Relaxed structures from a DFT study of these cases:
- tetrakis(dimethylamido)hafnium adsorbed on a full inhibitor layer of acetic acid (bound by AcOH → C2H3O* + O* + ½ H2; 3.9 per nm²), less one molecule per cell, on bare Mo(110)
- the reaction Hf(NMe2)4 → C8H23HfN4* + H* (by C-H scission; Hf(NMe2)4 = tetrakis(dimethylamido)hafnium) at a full inhibitor layer of acetic acid (bound by AcOH → C2H3O* + O* + ½ H2; 3.9 per nm²) on bare Mo(110)
- the reaction Hf(NMe2)4 → C8H23HfN4* + H* (by C-H scission; Hf(NMe2)4 = tetrakis(dimethylamido)hafnium) at a full inhibitor layer of acetic acid (bound by AcOH → C2H3O* + O* + ½ H2; 3.9 per nm²), less one molecule per cell, on bare Mo(110)
- the reaction Hf(NMe2)4 → Hf(NMe2)3* + NMe2* (Hf(NMe2)4 = tetrakis(dimethylamido)hafnium) at a full inhibitor layer of acetic acid (bound by AcOH → C2H3O* + O* + ½ H2; 3.9 per nm²) on bare Mo(110)
- tetrakis(dimethylamido)hafnium adsorbed on a full inhibitor layer of acetic acid (bound by AcOH → C2H3O* + O* + ½ H2; 3.9 per nm²) on bare Mo(110)
- the reaction [C2H3O]* + Hf(NMe2)4 → NMe2* + [C2H3O]Hf(NMe2)3* (Hf(NMe2)4 = tetrakis(dimethylamido)hafnium) at a full inhibitor layer of acetic acid (bound by AcOH → C2H3O* + O* + ½ H2; 3.9 per nm²) on bare Mo(110)

They can include metastable forms and reference structures, such as a clean host or a free molecule. Learned potentials proposed many of the starting structures, and made any amorphous part.

A slab (C20H42HfMo88N4O12), relaxed in r2SCAN+rVV10 with the first 44 atoms held:
167
Lattice="12.9631 0 0 -6.1003 11.8623 0 0 0 30" pbc="T T F"
Mo 6.482 0 6
Mo 9.15 0.539 6
Mo 11.819 1.078 6
Mo 1.525 1.618 6
Mo 4.194 2.157 6
Mo 6.863 2.696 6
Mo 9.532 3.235 6
Mo -0.762 3.774 6
Mo 1.906 4.314 6
Mo 4.575 4.853 6
Mo 7.244 5.392 6
Mo -3.05 5.931 6
Mo -0.381 6.47 6
Mo 2.288 7.01 6
Mo 4.957 7.549 6
Mo 7.625 8.088 6
Mo -2.669 8.627 6
Mo 0 9.166 6
Mo 2.669 9.706 6
Mo 5.338 10.245 6
Mo -4.957 10.784 6
Mo -2.288 11.323 6
Mo 0 0 8.223
Mo 2.669 0.539 8.223
Mo 5.338 1.078 8.223
Mo 8.007 1.618 8.223
Mo 10.676 2.157 8.223
Mo 0.381 2.696 8.223
Mo 3.05 3.235 8.223
Mo 5.719 3.774 8.223
Mo 8.388 4.314 8.223
Mo -1.906 4.853 8.223
Mo 0.763 5.392 8.223
Mo 3.431 5.931 8.223
Mo 6.1 6.47 8.223
Mo 8.769 7.01 8.223
Mo -1.525 7.549 8.223
Mo 1.144 8.088 8.223
Mo 3.813 8.627 8.223
Mo 6.482 9.166 8.223
Mo -3.813 9.706 8.223
Mo -1.144 10.245 8.223
Mo 1.525 10.784 8.223
Mo 4.194 11.323 8.223
Mo 1.888 4.325 10.423
Mo 4.601 4.848 10.429
Mo 9.893 5.932 10.44
Mo 2.32 7.001 10.424
Mo 0.023 9.154 10.384
Mo 0.382 11.835 10.433
Mo 9.144 0.562 10.479
Mo 11.828 1.079 10.47
Mo 1.537 1.628 10.451
Mo 4.188 2.167 10.464
Mo 6.856 2.708 10.456
Mo 9.515 3.25 10.511
Mo -0.766 3.758 10.453
Mo 7.262 5.416 10.459
Mo -0.388 6.476 10.461
Mo 4.984 7.556 10.501
Mo 7.629 8.113 10.465
Mo -2.646 8.65 10.509
Mo 2.689 9.714 10.452
Mo 5.331 10.265 10.46
Mo -4.914 10.798 10.469
Mo -2.287 11.342 10.501
Mo 0.782 5.428 12.549
Mo 0.014 0.136 12.563
Mo 3.071 3.287 12.58
Mo 5.745 3.818 12.617
Mo 3.384 5.918 12.646
Mo -1.54 7.589 12.632
Mo 1.196 8.089 12.608
Mo 3.881 8.65 12.625
Mo 1.472 10.726 12.63
Mo 5.384 1.102 12.659
Mo 7.961 1.567 12.698
Mo 10.679 2.198 12.691
Mo 0.28 2.798 12.713
Mo 8.424 4.247 12.686
Mo -1.827 4.924 12.667
Mo 6.045 6.449 12.671
Mo 8.825 7.08 12.727
Mo 6.583 9.276 12.693
Mo -3.911 9.82 12.743
Mo -1.091 10.275 12.748
Mo 4.208 11.29 12.749
Mo 2.688 0.644 12.759
O 8.699 0.01 13.847
O 1.835 6.57 13.836
O 4.498 7.09 13.817
O 9.114 2.737 13.89
O -0.258 4.358 13.9
O 4.97 9.784 13.873
C 4.593 2.454 14.118
O 7.153 7.657 14.096
O -0.364 8.622 14.142
O 11.484 0.604 14.156
C -0.485 1.548 14.246
O 9.41 5.537 14.152
C -2.412 6.365 14.216
O 3.24 2.146 14.312
C 8.165 8.612 14.289
C 0.654 9.568 14.251
C -2.024 11.272 14.324
O -3.399 11.142 14.364
H 5.978 3.963 14.912
C 5.196 3.244 15.253
C -0.002 1.742 15.646
H 2.203 4.323 15.586
C -1.893 6.43 15.619
H -0.919 6.913 15.649
H 5.641 0.079 15.664
H 0.916 2.328 15.662
C 1.175 9.654 15.654
H 1.939 10.427 15.731
C -1.515 11.674 15.678
H 4.436 3.824 15.785
C 8.416 8.806 15.753
H 1.616 8.689 15.936
H -3.576 9.264 15.931
H 5.725 2.587 15.951
H -1.793 5.409 16.004
H 5.872 6.33 16.022
H 4.936 8.619 15.998
H 3.993 0.641 16.076
H 0.19 0.768 16.111
H -0.765 2.265 16.232
H 1.822 5.925 16.195
H 7.646 9.461 16.173
H -2.578 6.974 16.274
H 8.352 7.846 16.27
H 0.372 9.864 16.364
H -1.652 10.825 16.361
H 0.704 4.587 16.492
C 1.771 4.856 16.451
C 5.729 6.335 17.113
C 4.793 8.544 17.084
H 2.899 2.551 17.273
H 3.918 9.145 17.344
H 5.573 5.3 17.439
N 4.616 7.172 17.506
H 6.673 6.679 17.567
H 5.67 9.004 17.568
N 2.468 4.577 17.69
H -0.348 8.172 17.856
H -0.107 6.425 18.016
C 2.448 3.184 18.054
H 1.421 2.814 18.204
Hf 3.08 6.321 18.531
C 0.074 7.386 18.503
N 1.484 7.578 18.738
H 1.491 9.7 18.787
H 3.002 3.028 18.981
H -0.502 7.402 19.442
C 1.762 8.832 19.407
H 2.832 8.922 19.637
H 5.856 6.134 20.058
N 3.805 5.843 20.368
H 1.217 8.922 20.359
C 5.166 5.847 20.854
H 1.836 5.495 21.023
H 5.468 4.857 21.226
C 2.861 5.483 21.408
H 5.299 6.557 21.685
H 3.054 4.473 21.8
H 2.903 6.178 22.26

A slab (C20H42HfMo88N4O12), relaxed in r2SCAN+rVV10 with the first 44 atoms held:
167
Lattice="12.9631 0 0 -6.1003 11.8623 0 0 0 30" pbc="T T F"
Mo 6.482 0 6
Mo 9.15 0.539 6
Mo 11.819 1.078 6
Mo 1.525 1.618 6
Mo 4.194 2.157 6
Mo 6.863 2.696 6
Mo 9.532 3.235 6
Mo -0.762 3.774 6
Mo 1.906 4.314 6
Mo 4.575 4.853 6
Mo 7.244 5.392 6
Mo -3.05 5.931 6
Mo -0.381 6.47 6
Mo 2.288 7.01 6
Mo 4.957 7.549 6
Mo 7.625 8.088 6
Mo -2.669 8.627 6
Mo 0 9.166 6
Mo 2.669 9.706 6
Mo 5.338 10.245 6
Mo -4.957 10.784 6
Mo -2.288 11.323 6
Mo 0 0 8.223
Mo 2.669 0.539 8.223
Mo 5.338 1.078 8.223
Mo 8.007 1.618 8.223
Mo 10.676 2.157 8.223
Mo 0.381 2.696 8.223
Mo 3.05 3.235 8.223
Mo 5.719 3.774 8.223
Mo 8.388 4.314 8.223
Mo -1.906 4.853 8.223
Mo 0.763 5.392 8.223
Mo 3.431 5.931 8.223
Mo 6.1 6.47 8.223
Mo 8.769 7.01 8.223
Mo -1.525 7.549 8.223
Mo 1.144 8.088 8.223
Mo 3.813 8.627 8.223
Mo 6.482 9.166 8.223
Mo -3.813 9.706 8.223
Mo -1.144 10.245 8.223
Mo 1.525 10.784 8.223
Mo 4.194 11.323 8.223
Mo 1.888 4.325 10.423
Mo 4.601 4.848 10.429
Mo 9.893 5.932 10.44
Mo 2.321 7.002 10.424
Mo 0.023 9.154 10.384
Mo 0.382 11.835 10.432
Mo 9.144 0.563 10.478
Mo 11.827 1.08 10.469
Mo 1.536 1.629 10.45
Mo 4.187 2.167 10.464
Mo 6.856 2.708 10.456
Mo 9.515 3.251 10.511
Mo -0.766 3.759 10.453
Mo 7.262 5.415 10.459
Mo -0.388 6.476 10.463
Mo 4.984 7.556 10.502
Mo 7.63 8.112 10.466
Mo -2.645 8.65 10.509
Mo 2.689 9.714 10.452
Mo 5.33 10.266 10.46
Mo -4.915 10.798 10.469
Mo -2.287 11.342 10.5
Mo 0.783 5.429 12.549
Mo 0.014 0.136 12.561
Mo 3.071 3.287 12.58
Mo 5.744 3.819 12.617
Mo 3.385 5.919 12.646
Mo -1.539 7.589 12.634
Mo 1.197 8.09 12.608
Mo 3.882 8.651 12.626
Mo 1.472 10.727 12.629
Mo 5.383 1.102 12.658
Mo 7.961 1.567 12.697
Mo 10.68 2.196 12.691
Mo 0.277 2.8 12.714
Mo 8.425 4.246 12.684
Mo -1.828 4.927 12.667
Mo 6.046 6.449 12.671
Mo 8.824 7.082 12.727
Mo 6.584 9.277 12.693
Mo -3.91 9.82 12.741
Mo -1.091 10.276 12.748
Mo 4.209 11.292 12.749
Mo 2.687 0.645 12.759
O 8.699 0.011 13.847
O 1.836 6.572 13.836
O 4.499 7.091 13.818
O 9.113 2.737 13.89
O -0.259 4.36 13.9
O 4.97 9.785 13.873
C 4.592 2.454 14.118
O 9.417 5.529 14.148
O 7.155 7.657 14.099
O -0.363 8.625 14.143
O 11.489 0.6 14.159
C -0.484 1.549 14.245
C -2.417 6.373 14.219
O 3.239 2.146 14.312
C 8.166 8.614 14.289
C 0.656 9.569 14.251
C -2.027 11.271 14.324
O -3.401 11.142 14.363
H 5.977 3.961 14.914
C 5.196 3.24 15.254
C 0.005 1.742 15.644
H 2.214 4.331 15.584
C -1.906 6.437 15.624
H 5.638 0.077 15.666
H 0.906 2.353 15.658
H -0.963 6.978 15.672
C 1.178 9.655 15.653
H 1.945 10.426 15.728
C -1.518 11.672 15.679
H 4.437 3.819 15.789
C 8.423 8.813 15.751
H 5.727 2.581 15.95
H 1.616 8.69 15.938
H -3.553 9.237 15.925
H -1.744 5.415 15.984
H 5.886 6.305 16.018
H 4.966 8.602 15.991
H 3.99 0.639 16.077
H 0.229 0.769 16.096
H -0.767 2.236 16.243
H 1.846 5.934 16.196
H 7.678 9.501 16.164
H -2.629 6.92 16.288
H 8.324 7.861 16.278
C 1.784 4.865 16.449
H 0.377 9.871 16.363
H -1.655 10.823 16.361
H 0.715 4.606 16.485
C 5.744 6.314 17.109
C 4.823 8.529 17.077
H 2.891 2.547 17.272
H 3.951 9.137 17.337
H 5.581 5.281 17.438
N 4.636 7.158 17.501
H 6.69 6.653 17.562
H 5.702 8.983 17.562
N 2.475 4.576 17.689
H -0.333 8.175 17.847
H -0.091 6.429 18.012
C 2.442 3.183 18.052
H 1.411 2.821 18.198
Hf 3.093 6.321 18.525
C 0.091 7.391 18.496
N 1.501 7.584 18.727
H 1.51 9.707 18.767
H 2.991 3.023 18.981
H -0.483 7.411 19.436
C 1.78 8.841 19.392
H 2.849 8.931 19.622
H 5.865 6.145 20.059
H 1.233 8.935 20.342
N 3.814 5.848 20.365
C 5.174 5.862 20.855
H 1.844 5.502 21.017
H 5.478 4.875 21.235
C 2.868 5.495 21.405
H 5.302 6.578 21.681
H 3.062 4.489 21.806
H 2.906 6.198 22.252

A slab (C12H18Mo88O12), relaxed in r2SCAN+rVV10 with the first 44 atoms held:
130
Lattice="12.9631 0 0 -6.1003 11.8623 0 0 0 25" pbc="T T F"
Mo 6.482 0 6
Mo 9.15 0.539 6
Mo 11.819 1.078 6
Mo 1.525 1.618 6
Mo 4.194 2.157 6
Mo 6.863 2.696 6
Mo 9.532 3.235 6
Mo -0.762 3.774 6
Mo 1.906 4.314 6
Mo 4.575 4.853 6
Mo 7.244 5.392 6
Mo -3.05 5.931 6
Mo -0.381 6.47 6
Mo 2.288 7.01 6
Mo 4.957 7.549 6
Mo 7.625 8.088 6
Mo -2.669 8.627 6
Mo 0 9.166 6
Mo 2.669 9.706 6
Mo 5.338 10.245 6
Mo -4.957 10.784 6
Mo -2.288 11.323 6
Mo 0 0 8.223
Mo 2.669 0.539 8.223
Mo 5.338 1.078 8.223
Mo 8.007 1.618 8.223
Mo 10.676 2.157 8.223
Mo 0.381 2.696 8.223
Mo 3.05 3.235 8.223
Mo 5.719 3.774 8.223
Mo 8.388 4.314 8.223
Mo -1.906 4.853 8.223
Mo 0.763 5.392 8.223
Mo 3.431 5.931 8.223
Mo 6.1 6.47 8.223
Mo 8.769 7.01 8.223
Mo -1.525 7.549 8.223
Mo 1.144 8.088 8.223
Mo 3.813 8.627 8.223
Mo 6.482 9.166 8.223
Mo -3.813 9.706 8.223
Mo -1.144 10.245 8.223
Mo 1.525 10.784 8.223
Mo 4.194 11.323 8.223
Mo 1.536 1.629 10.45
Mo 1.888 4.326 10.422
Mo 4.601 4.848 10.426
Mo 9.895 5.931 10.441
Mo 2.321 7.002 10.424
Mo 0.023 9.154 10.386
Mo 0.381 11.835 10.433
Mo 9.144 0.561 10.479
Mo 11.828 1.08 10.47
Mo 4.187 2.166 10.462
Mo 6.855 2.707 10.454
Mo 9.515 3.25 10.511
Mo -0.766 3.762 10.454
Mo 7.263 5.415 10.457
Mo -0.387 6.479 10.463
Mo 4.985 7.557 10.501
Mo 7.629 8.111 10.466
Mo -2.647 8.65 10.51
Mo 2.689 9.715 10.454
Mo 5.33 10.266 10.462
Mo -4.915 10.798 10.472
Mo -2.289 11.341 10.501
Mo 0.015 0.141 12.565
Mo 3.072 3.288 12.577
Mo 5.741 3.816 12.61
Mo 0.784 5.429 12.551
Mo 3.384 5.919 12.644
Mo -1.535 7.585 12.635
Mo 1.203 8.087 12.613
Mo 3.882 8.65 12.628
Mo 1.474 10.725 12.629
Mo 5.381 1.102 12.658
Mo 7.96 1.564 12.697
Mo 10.678 2.196 12.688
Mo 0.273 2.804 12.711
Mo 8.427 4.243 12.678
Mo -1.831 4.936 12.668
Mo 6.046 6.448 12.67
Mo 8.824 7.085 12.73
Mo 6.58 9.277 12.694
Mo -3.913 9.817 12.747
Mo -1.094 10.276 12.746
Mo 2.686 0.645 12.759
Mo 4.215 11.296 12.755
O 8.7 0.01 13.848
O 1.84 6.562 13.843
O 4.501 7.089 13.814
O 9.111 2.734 13.887
O -0.263 4.366 13.898
O 4.97 9.782 13.877
C 4.591 2.461 14.116
O 9.44 5.503 14.14
O 7.158 7.639 14.101
O -0.367 8.623 14.138
O 11.511 0.587 14.178
C -0.498 1.569 14.25
C -2.443 6.403 14.226
C 0.643 9.576 14.249
O 3.238 2.152 14.309
C 8.141 8.621 14.296
C -2.031 11.271 14.322
O -3.406 11.142 14.365
H 5.971 3.969 14.919
C 5.191 3.247 15.255
C -0.025 1.813 15.648
C -1.975 6.497 15.646
H 5.634 0.077 15.664
H 0.794 2.532 15.665
C 1.156 9.664 15.655
C -1.523 11.677 15.677
H 4.423 3.821 15.78
H -1.197 7.248 15.76
C 8.36 8.837 15.764
H 1.87 10.481 15.752
H -1.567 5.525 15.941
H 1.661 8.724 15.903
H 5.717 2.587 15.953
H -3.629 9.278 15.96
H 3.988 0.648 16.069
H 0.317 0.872 16.09
H 7.593 9.517 16.148
H -0.852 2.203 16.252
H -2.81 6.728 16.311
H 8.263 7.889 16.298
H 0.341 9.802 16.369
H -1.665 10.831 16.362

A slab (C20H42HfMo88N4O12), relaxed in r2SCAN+rVV10 with the first 44 atoms held:
167
Lattice="12.9631 0 0 -6.1003 11.8623 0 0 0 30" pbc="T T F"
Mo 6.482 0 6
Mo 9.15 0.539 6
Mo 11.819 1.078 6
Mo 1.525 1.618 6
Mo 4.194 2.157 6
Mo 6.863 2.696 6
Mo 9.532 3.235 6
Mo -0.762 3.774 6
Mo 1.906 4.314 6
Mo 4.575 4.853 6
Mo 7.244 5.392 6
Mo -3.05 5.931 6
Mo -0.381 6.47 6
Mo 2.288 7.01 6
Mo 4.957 7.549 6
Mo 7.625 8.088 6
Mo -2.669 8.627 6
Mo 0 9.166 6
Mo 2.669 9.706 6
Mo 5.338 10.245 6
Mo -4.957 10.784 6
Mo -2.288 11.323 6
Mo 0 0 8.223
Mo 2.669 0.539 8.223
Mo 5.338 1.078 8.223
Mo 8.007 1.618 8.223
Mo 10.676 2.157 8.223
Mo 0.381 2.696 8.223
Mo 3.05 3.235 8.223
Mo 5.719 3.774 8.223
Mo 8.388 4.314 8.223
Mo -1.906 4.853 8.223
Mo 0.763 5.392 8.223
Mo 3.431 5.931 8.223
Mo 6.1 6.47 8.223
Mo 8.769 7.01 8.223
Mo -1.525 7.549 8.223
Mo 1.144 8.088 8.223
Mo 3.813 8.627 8.223
Mo 6.482 9.166 8.223
Mo -3.813 9.706 8.223
Mo -1.144 10.245 8.223
Mo 1.525 10.784 8.223
Mo 4.194 11.323 8.223
Mo 4.192 2.148 10.443
Mo 6.855 2.706 10.441
Mo -0.763 3.757 10.445
Mo 9.881 5.92 10.441
Mo 2.326 7.013 10.419
Mo 0.018 9.157 10.376
Mo 0.388 11.827 10.412
Mo 9.143 0.557 10.474
Mo 11.829 1.077 10.467
Mo 1.549 1.64 10.469
Mo 9.514 3.25 10.512
Mo 1.91 4.328 10.457
Mo 4.601 4.856 10.461
Mo 7.26 5.417 10.46
Mo -0.389 6.47 10.455
Mo 4.977 7.548 10.523
Mo 7.617 8.103 10.471
Mo -2.653 8.638 10.494
Mo 2.69 9.714 10.456
Mo 5.333 10.263 10.464
Mo -4.923 10.794 10.453
Mo -2.295 11.337 10.48
Mo 0.767 5.447 12.529
Mo 0.023 0.141 12.569
Mo 5.379 1.087 12.602
Mo 5.738 3.814 12.592
Mo -1.548 7.572 12.599
Mo 1.222 8.085 12.591
Mo 1.46 10.723 12.611
Mo 2.68 0.639 12.729
Mo 7.962 1.548 12.679
Mo 10.669 2.19 12.677
Mo 0.262 2.81 12.705
Mo 3.099 3.301 12.688
Mo 8.389 4.239 12.681
Mo -1.814 4.898 12.677
Mo 6.008 6.464 12.738
Mo 8.833 7.064 12.724
Mo 3.897 8.623 12.655
Mo 6.574 9.265 12.704
Mo -3.929 9.823 12.695
Mo -1.132 10.282 12.729
Mo 4.21 11.289 12.738
Mo 3.42 5.918 12.752
O 1.787 6.615 13.837
O 2.581 11.861 13.848
O 9.1 2.726 13.877
O -0.237 4.387 13.922
O 4.958 9.797 13.875
H 3.16 4.555 14.024
O 9.421 5.451 14.13
O 4.454 7.121 14.121
O -0.388 8.571 14.103
O 11.5 0.58 14.165
C -0.528 1.587 14.24
C 4.626 2.266 14.162
C -2.469 6.362 14.2
O 7.122 7.723 14.155
C 8.247 8.563 14.245
C 0.566 9.582 14.202
O 3.255 2.012 14.333
O -3.5 11.129 14.341
C -2.135 11.14 14.345
H 5.942 3.567 15.293
C 5.336 2.668 15.43
H 6.369 5.485 15.383
C -2.002 6.446 15.624
C 1.043 9.75 15.611
C -0.094 1.842 15.653
H 6.043 1.892 15.733
H 0.656 2.632 15.683
C -4.243 8.771 15.655
H -3.155 8.809 15.674
H 1.481 10.737 15.735
C -1.653 11.467 15.728
H -1.439 5.534 15.85
H -1.354 7.304 15.785
H 1.836 9.02 15.822
H -0.594 11.699 15.765
H 4.17 4.85 15.884
H 0.789 6.94 15.943
H 5.984 10.761 15.853
H 3.864 0.433 16.139
H 0.335 0.931 16.083
C 3.118 4.983 16.112
H -4.6 9.721 16.055
H 2.501 4.089 16.21
H 7.858 5.879 16.213
H -0.957 2.142 16.258
H 4.633 2.829 16.253
N 2.671 6.157 16.32
H -2.854 6.495 16.305
H 8.373 7.96 16.295
H 6.4 9.12 16.316
H 0.244 9.595 16.34
H 3.647 11.575 16.312
C 6.789 5.675 16.376
H -1.841 10.594 16.366
Hf 4.341 7.654 16.511
C 5.825 9.997 16.621
H 0.77 5.355 16.731
C 1.279 6.321 16.691
N 4.415 9.663 16.753
H 6.73 4.744 16.966
N 6.111 6.764 17.027
C 3.68 10.845 17.133
H 2.658 10.611 17.421
H 6.246 10.354 17.576
H 1.227 6.817 17.662
H 4.162 11.337 17.993
H 7.817 7.317 18.156
C 6.752 7.074 18.291
H 4.363 5.409 18.512
N 3.694 7.404 18.469
H 6.269 7.92 18.78
H 6.709 6.217 18.981
H 3.043 9.338 18.959
C 3.729 6.093 19.079
H 2.726 5.636 19.165
C 3.032 8.329 19.359
H 1.981 8.048 19.551
H 4.136 6.148 20.099
H 3.526 8.351 20.344

A slab (C20H42HfMo88N4O12), relaxed in r2SCAN+rVV10 with the first 44 atoms held:
167
Lattice="12.9631 0 0 -6.1003 11.8623 0 0 0 30" pbc="T T F"
Mo 6.482 0 6
Mo 9.15 0.539 6
Mo 11.819 1.078 6
Mo 1.525 1.618 6
Mo 4.194 2.157 6
Mo 6.863 2.696 6
Mo 9.532 3.235 6
Mo -0.762 3.774 6
Mo 1.906 4.314 6
Mo 4.575 4.853 6
Mo 7.244 5.392 6
Mo -3.05 5.931 6
Mo -0.381 6.47 6
Mo 2.288 7.01 6
Mo 4.957 7.549 6
Mo 7.625 8.088 6
Mo -2.669 8.627 6
Mo 0 9.166 6
Mo 2.669 9.706 6
Mo 5.338 10.245 6
Mo -4.957 10.784 6
Mo -2.288 11.323 6
Mo 0 0 8.223
Mo 2.669 0.539 8.223
Mo 5.338 1.078 8.223
Mo 8.007 1.618 8.223
Mo 10.676 2.157 8.223
Mo 0.381 2.696 8.223
Mo 3.05 3.235 8.223
Mo 5.719 3.774 8.223
Mo 8.388 4.314 8.223
Mo -1.906 4.853 8.223
Mo 0.763 5.392 8.223
Mo 3.431 5.931 8.223
Mo 6.1 6.47 8.223
Mo 8.769 7.01 8.223
Mo -1.525 7.549 8.223
Mo 1.144 8.088 8.223
Mo 3.813 8.627 8.223
Mo 6.482 9.166 8.223
Mo -3.813 9.706 8.223
Mo -1.144 10.245 8.223
Mo 1.525 10.784 8.223
Mo 4.194 11.323 8.223
Mo 6.856 2.709 10.45
Mo -0.762 3.76 10.45
Mo 1.897 4.319 10.445
Mo 4.593 4.844 10.439
Mo 7.264 5.415 10.449
Mo 9.888 5.926 10.445
Mo 2.315 7.013 10.407
Mo 0.018 9.16 10.378
Mo 2.689 9.72 10.45
Mo 0.385 11.832 10.424
Mo 9.143 0.561 10.479
Mo 11.833 1.077 10.466
Mo 1.548 1.634 10.473
Mo 4.189 2.146 10.456
Mo 9.518 3.249 10.514
Mo -0.389 6.474 10.459
Mo 4.975 7.555 10.496
Mo 7.624 8.106 10.467
Mo -2.652 8.644 10.504
Mo 5.333 10.266 10.461
Mo -4.919 10.791 10.465
Mo -2.293 11.336 10.496
Mo 0.766 5.446 12.541
Mo 0.028 0.136 12.571
Mo 5.391 1.104 12.637
Mo 5.753 3.818 12.585
Mo -1.546 7.583 12.612
Mo 1.229 8.085 12.598
Mo 3.887 8.648 12.623
Mo 1.473 10.727 12.623
Mo 7.97 1.553 12.693
Mo 10.67 2.193 12.673
Mo 0.251 2.808 12.71
Mo 3.084 3.3 12.679
Mo 8.407 4.247 12.691
Mo -1.821 4.917 12.687
Mo 3.39 5.898 12.689
Mo 6.047 6.448 12.659
Mo 8.826 7.074 12.738
Mo 6.567 9.273 12.703
Mo -3.929 9.805 12.739
Mo -1.116 10.281 12.739
Mo 4.229 11.3 12.748
Mo 2.699 0.619 12.755
O 8.697 0 13.865
O 9.11 2.734 13.89
O -0.245 4.382 13.925
O 1.8 6.61 13.855
O 4.491 7.103 13.865
O 4.949 9.776 13.907
H 3.253 4.575 14.007
O 7.095 7.643 14.12
O -0.366 8.593 14.105
O 11.553 0.538 14.205
C -0.5 1.566 14.245
C 4.615 2.364 14.155
O 9.417 5.491 14.162
C -2.45 6.381 14.214
C 0.609 9.583 14.216
O 3.258 2.029 14.333
C 8.136 8.581 14.283
C -2.093 11.18 14.343
O -3.461 11.103 14.384
H 5.978 3.764 15.127
C 5.195 3.028 15.379
C -0.001 1.827 15.636
H 0.827 2.536 15.626
C -1.969 6.495 15.631
C 1.104 9.689 15.63
H 4.768 5.776 15.663
H -1.203 7.262 15.726
C -1.572 11.567 15.7
H -0.516 11.829 15.681
H 1.742 8.822 15.839
C 8.35 8.81 15.752
H 1.703 10.589 15.753
H 4.404 3.532 15.945
H -1.541 5.532 15.931
H 3.675 11.543 15.928
H 5.681 2.289 16.026
H 5.565 7.418 16.038
H -3.638 9.248 15.954
H 3.941 0.533 16.106
H 0.343 0.888 16.086
C 4.69 6.776 16.079
H 7.586 9.501 16.128
H -0.812 2.24 16.247
H 2.741 5.286 16.276
H -2.803 6.723 16.301
H 1.661 6.668 16.3
H 8.254 7.863 16.294
H 0.278 9.692 16.347
H 4.904 10.37 16.351
H -1.71 10.709 16.373
C 2.513 6.213 16.808
N 3.658 7.13 16.772
C 4.266 11.167 16.77
H 11.029 0.11 17.112
H 7.94 0.161 17.538
H 2.248 5.999 17.845
N 3.425 10.669 17.853
Hf 3.873 8.77 18.25
C 2.496 11.66 18.34
H 1.16 8.69 18.422
H 7.702 9.485 18.486
H 7.092 7.061 18.62
H 9.127 0.672 18.742
H 6.421 10.691 18.695
N 5.778 8.706 18.871
C 6.789 9.726 19.046
H 5.455 6.636 19.138
H 1.874 11.245 19.136
C 6.25 7.385 19.248
C 1.296 8.285 19.436
H 0.779 7.316 19.466
N 2.709 8.155 19.758
H 0.782 8.968 20.125
H 7.068 9.83 20.104
H 6.582 7.357 20.295
C 2.937 7.646 21.089
H 2.491 6.65 21.22
H 4.007 7.571 21.287
H 2.496 8.304 21.85
